Relaxed structures: F-43m SiGe(110) on F-43m GaAs(100)

3 cells of SiGe(110) on 4 of GaAs(100), with [001] along [001]; the film is strained by +2.2% and −3.7% in the plane and +0.1% along its normal. The learned potential PET-MAD placed the film on the substrate, for up to three pairs of terminations. DFT then relaxed up to 6 Å on each side of the interface, with the rest of the substrate held and the rest of the film rigid, and the same atoms of each slab alone.

The interface (As32Ga32Ge36H6Si36), relaxed in r2SCAN+rVV10:
142
Lattice="3.9949 3.9949 0 -7.9899 7.9899 0 0 0 60.48" pbc="T T F"
As 0.002 5.972 6.854
As -3.993 9.967 6.854
Ga -1.498 5.989 8.639
Ga 1.494 5.989 8.646
Ga -5.493 9.984 8.639
Ga -2.501 9.984 8.646
As -1.999 3.994 9.966
As 1.998 3.991 9.967
As -5.993 7.989 9.966
As -1.997 7.986 9.967
Ga 0 0.022 11.399
Ga -3.995 4.017 11.399
Ga -0.001 3.974 11.398
Ga -3.996 7.969 11.398
As 0 1.997 12.814
As -3.995 5.992 12.814
As 0 5.992 12.814
As -3.995 9.987 12.814
Ga -1.998 1.998 14.226
Ga 1.997 1.998 14.226
Ga -5.992 5.992 14.226
Ga -1.998 5.992 14.226
As -1.998 3.995 15.639
As 1.997 3.995 15.639
As -5.992 7.99 15.639
As -1.998 7.99 15.639
Ga 0 0 17.051
Ga -3.995 3.995 17.051
Ga 0 3.995 17.051
Ga -3.995 7.99 17.051
As 0 1.997 18.463
As -3.995 5.992 18.463
As 0 5.992 18.463
As -3.995 9.987 18.463
Ga -1.998 1.998 19.876
Ga 1.998 1.997 19.876
Ga -5.992 5.992 19.876
Ga -1.998 5.992 19.876
As -1.998 3.995 21.288
As 1.997 3.995 21.288
As -5.992 7.99 21.288
As -1.998 7.99 21.288
Ga 0 0 22.701
Ga -3.995 3.995 22.701
Ga 0 3.995 22.701
Ga -3.995 7.99 22.701
As -0.088 2.019 24.123
As -3.905 5.993 24.082
As -4.057 9.985 24.095
As 0.051 5.971 24.155
Ga -5.961 5.973 25.338
Ga 1.895 2.134 25.501
Ga -1.93 5.969 25.573
Ga 1.993 5.935 25.7
As -6.096 7.996 26.656
As -1.809 8.085 26.872
As -2.032 4.005 27.072
As 2.031 3.913 27.192
Ga -3.996 7.895 27.742
Ga -3.703 11.493 28.457
Ga -0.11 3.867 28.567
Ga -3.96 4.334 28.582
As 0.147 1.639 29.625
As -4.465 6.539 29.554
Ge -3.507 9.958 30.574
Si -0.106 5.025 30.719
Ge -0.556 7.319 30.743
Si -2.914 7.633 30.894
Si 2.106 2.28 30.994
Ge 2.228 4.706 31.093
Ge -1.204 4.05 32.719
Si -3.582 4.369 32.708
Si -6.373 6.971 32.664
Ge -3.969 6.725 32.84
Si -0.945 1.71 33.037
Ge -6.626 9.31 33.008
Ge -0.58 7.39 34.722
Ge -3.235 10.022 34.739
Si -0.334 5.03 34.752
Si -2.96 7.67 34.794
Si -5.568 10.334 34.849
Ge 1.992 4.676 34.87
Si -0.961 1.683 36.744
Ge -1.275 4.034 36.744
Si -3.624 4.347 36.744
Ge -3.939 6.697 36.744
Si -6.287 7.01 36.744
Ge -6.602 9.361 36.744
Ge 2.054 4.7 38.701
Si -0.295 5.013 38.7
Ge -0.61 7.363 38.701
Si -2.958 7.676 38.7
Ge -3.273 10.027 38.701
Si -5.621 10.339 38.7
Si -0.961 1.683 40.657
Ge -1.275 4.034 40.658
Si -3.624 4.347 40.657
Ge -3.939 6.697 40.658
Si -6.287 7.01 40.657
Ge -6.602 9.361 40.658
Ge 2.054 4.7 42.615
Si -0.295 5.013 42.614
Ge -0.61 7.363 42.615
Si -2.958 7.676 42.614
Ge -3.273 10.027 42.615
Si -5.621 10.339 42.614
Si -0.961 1.683 44.571
Ge -1.275 4.034 44.571
Si -3.624 4.347 44.571
Ge -3.939 6.697 44.571
Si -6.287 7.01 44.571
Ge -6.602 9.361 44.571
Ge 2.054 4.7 46.528
Si -0.295 5.013 46.528
Ge -0.61 7.363 46.528
Si -2.958 7.676 46.528
Ge -3.273 10.027 46.528
Si -5.621 10.339 46.528
Si -0.957 1.681 48.483
Ge -1.27 4.032 48.482
Si -3.621 4.345 48.483
Ge -3.933 6.695 48.482
Si -6.284 7.008 48.483
Ge -6.597 9.358 48.482
Ge 2.062 4.695 50.436
Si -0.285 5.012 50.436
Ge -0.602 7.359 50.436
Si -2.949 7.675 50.436
Ge -3.265 10.022 50.436
Si -5.612 10.338 50.436
Si -0.944 1.69 52.366
Ge -1.282 4.014 52.35
Si -3.607 4.353 52.366
Ge -3.946 6.678 52.35
Si -6.27 7.016 52.366
Ge -6.609 9.341 52.35
H -0.666 4.637 53.614
H 2.442 5.079 53.588
H -3.329 7.301 53.614
H -0.222 7.742 53.588
H -5.992 9.964 53.614
H -2.885 10.406 53.588

The strained slab of F-43m SiGe(110) alone (Ge36H6Si36), relaxed in r2SCAN+rVV10:
78
Lattice="3.9949 3.9949 0 -7.9899 7.9899 0 0 0 38.4" pbc="T T F"
Ge 2.196 4.849 7.704
Ge -0.467 7.512 7.705
Ge -3.13 10.176 7.705
Si 0.014 5.33 8.493
Si -2.65 7.993 8.493
Si -5.313 10.656 8.493
Si -0.991 1.657 9.879
Ge -1.303 4.008 9.944
Si -3.655 4.32 9.88
Ge -3.966 6.672 9.943
Si -6.318 6.984 9.88
Ge -6.629 9.335 9.944
Ge 2.06 4.709 11.884
Si -0.296 5.016 11.905
Ge -0.603 7.372 11.884
Si -2.959 7.68 11.905
Ge -3.266 10.035 11.884
Si -5.622 10.343 11.905
Si -0.968 1.68 13.858
Ge -1.282 4.031 13.858
Si -3.631 4.344 13.858
Ge -3.946 6.694 13.858
Si -6.294 7.007 13.858
Ge -6.609 9.358 13.858
Ge 2.047 4.697 15.815
Si -0.302 5.009 15.815
Ge -0.617 7.36 15.815
Si -2.965 7.673 15.815
Ge -3.28 10.024 15.815
Si -5.628 10.336 15.815
Si -0.968 1.68 17.772
Ge -1.282 4.031 17.772
Si -3.631 4.344 17.772
Ge -3.946 6.694 17.772
Si -6.294 7.007 17.772
Ge -6.609 9.358 17.772
Ge 2.047 4.697 19.729
Si -0.302 5.009 19.729
Ge -0.617 7.36 19.729
Si -2.965 7.673 19.729
Ge -3.28 10.024 19.729
Si -5.628 10.336 19.729
Si -0.968 1.68 21.685
Ge -1.282 4.031 21.686
Si -3.631 4.344 21.685
Ge -3.946 6.694 21.686
Si -6.294 7.007 21.685
Ge -6.609 9.358 21.686
Ge 2.047 4.697 23.643
Si -0.302 5.009 23.642
Ge -0.617 7.36 23.643
Si -2.965 7.673 23.642
Ge -3.28 10.024 23.643
Si -5.628 10.336 23.642
Si -0.964 1.678 25.597
Ge -1.277 4.029 25.596
Si -3.628 4.342 25.597
Ge -3.94 6.692 25.596
Si -6.291 7.005 25.597
Ge -6.604 9.355 25.596
Ge 2.055 4.692 27.55
Si -0.292 5.009 27.55
Ge -0.609 7.356 27.55
Si -2.956 7.672 27.55
Ge -3.272 10.019 27.55
Si -5.619 10.335 27.55
Si -0.951 1.686 29.48
Ge -1.289 4.011 29.464
Si -3.614 4.35 29.48
Ge -3.953 6.675 29.464
Si -6.277 7.013 29.48
Ge -6.616 9.338 29.464
H -0.673 4.634 30.728
H 2.435 5.076 30.702
H -3.336 7.297 30.728
H -0.229 7.739 30.702
H -5.999 9.961 30.728
H -2.892 10.403 30.702

The interface (As32Ga32Ge36H6Si36), relaxed in r2SCAN+rVV10:
142
Lattice="3.9949 3.9949 0 -7.9899 7.9899 0 0 0 60.48" pbc="T T F"
Ga 0.001 -0.001 7.585
Ga -3.994 3.994 7.585
As -0.006 2.286 7.679
As -0.003 5.702 7.679
As -4.001 6.281 7.679
As -3.998 9.697 7.679
Ga 1.994 1.995 9.187
Ga -2.001 5.99 9.187
Ga 1.993 5.991 9.186
Ga -2.002 9.986 9.186
As -2 3.992 10.634
As 1.999 3.991 10.633
As -5.995 7.987 10.634
As -1.996 7.986 10.633
Ga 0 0 12.042
Ga -3.995 3.995 12.042
Ga 0 3.995 12.042
Ga -3.995 7.99 12.042
As 0 1.997 13.454
As -3.995 5.992 13.454
As 0 5.992 13.454
As -3.995 9.987 13.454
Ga -1.998 1.998 14.867
Ga 1.997 1.998 14.867
Ga -5.992 5.992 14.867
Ga -1.998 5.992 14.867
As -1.998 3.995 16.279
As 1.997 3.995 16.279
As -5.992 7.99 16.279
As -1.998 7.99 16.279
Ga 0 0 17.692
Ga -3.995 3.995 17.692
Ga 0 3.995 17.692
Ga -3.995 7.99 17.692
As 0 1.997 19.104
As -3.995 5.992 19.104
As 0 5.992 19.104
As -3.995 9.987 19.104
Ga -1.998 1.998 20.516
Ga 1.998 1.997 20.516
Ga -5.992 5.992 20.516
Ga -1.998 5.992 20.516
As -1.998 3.995 21.929
As 1.997 3.995 21.929
As -5.992 7.99 21.929
As -1.998 7.99 21.929
Ga 0.011 3.873 23.319
Ga -3.995 3.996 23.334
Ga -4.008 8.119 23.319
Ga 0 0.003 23.407
As 0.072 5.883 24.613
As -4.066 6.107 24.607
As 0.018 1.968 24.899
As -4.018 10.024 24.899
Ga -1.999 6.001 25.841
Ga -5.919 6.018 26.221
Ga 1.924 5.975 26.23
Ga 1.992 2.002 26.433
As -2.645 4.117 27.279
As -1.353 7.879 27.287
As 1.595 4.052 27.815
As -5.614 7.942 27.795
Ga -0.658 4.6 28.934
Ga -3.385 7.471 28.927
Si 2.799 4.353 29.933
Ge -6.894 7.652 29.975
Ge -4.157 5.254 30.188
Si 0.087 6.752 30.177
Ge -1.505 2.684 30.297
Si -2.561 9.308 30.307
Ge 1.82 3.219 31.967
Si -5.903 8.81 31.99
Ge -0.857 5.903 32.239
Si -3.226 6.114 32.247
Si -0.532 3.536 32.269
Ge -3.56 8.476 32.28
Si 2.77 4.131 34.053
Ge -6.859 7.891 34.059
Ge -1.514 2.496 34.171
Ge -4.218 5.173 34.182
Si 0.134 6.845 34.177
Si -2.569 9.525 34.171
Ge 1.796 3.192 36.094
Si -0.553 3.504 36.094
Ge -0.868 5.855 36.094
Si -3.216 6.168 36.094
Ge -3.531 8.518 36.094
Si -5.88 8.831 36.094
Ge -1.534 2.526 38.051
Si 2.776 4.17 38.051
Ge -4.197 5.189 38.051
Si 0.113 6.833 38.051
Ge -6.86 7.853 38.051
Si -2.55 9.497 38.051
Ge 1.796 3.192 40.008
Si -0.553 3.504 40.008
Ge -0.868 5.855 40.008
Si -3.216 6.168 40.008
Ge -3.531 8.518 40.008
Si -5.88 8.831 40.008
Ge -1.534 2.526 41.965
Si 2.776 4.17 41.964
Ge -4.197 5.189 41.965
Si 0.113 6.833 41.964
Ge -6.86 7.853 41.965
Si -2.55 9.497 41.964
Ge 1.796 3.192 43.922
Si -0.553 3.504 43.921
Ge -0.868 5.855 43.922
Si -3.216 6.168 43.921
Ge -3.531 8.518 43.922
Si -5.88 8.831 43.921
Ge -1.534 2.526 45.878
Si 2.776 4.17 45.878
Ge -4.197 5.189 45.878
Si 0.113 6.833 45.878
Ge -6.86 7.853 45.878
Si -2.55 9.497 45.878
Ge 1.801 3.189 47.832
Si -0.55 3.502 47.833
Ge -0.863 5.853 47.832
Si -3.213 6.166 47.833
Ge -3.526 8.516 47.832
Si -5.876 8.829 47.833
Ge -1.526 2.521 49.786
Si 2.786 4.17 49.786
Ge -4.189 5.185 49.786
Si 0.122 6.833 49.786
Ge -6.852 7.848 49.786
Si -2.541 9.496 49.786
Ge 1.789 3.172 51.7
Si -0.536 3.51 51.716
Ge -0.875 5.835 51.7
Si -3.199 6.174 51.716
Ge -3.538 8.499 51.7
Si -5.862 8.837 51.716
H -1.145 2.905 52.938
H -3.809 5.569 52.938
H -6.472 8.232 52.938
H 2.405 3.795 52.964
H -0.258 6.458 52.964
H -2.921 9.121 52.964
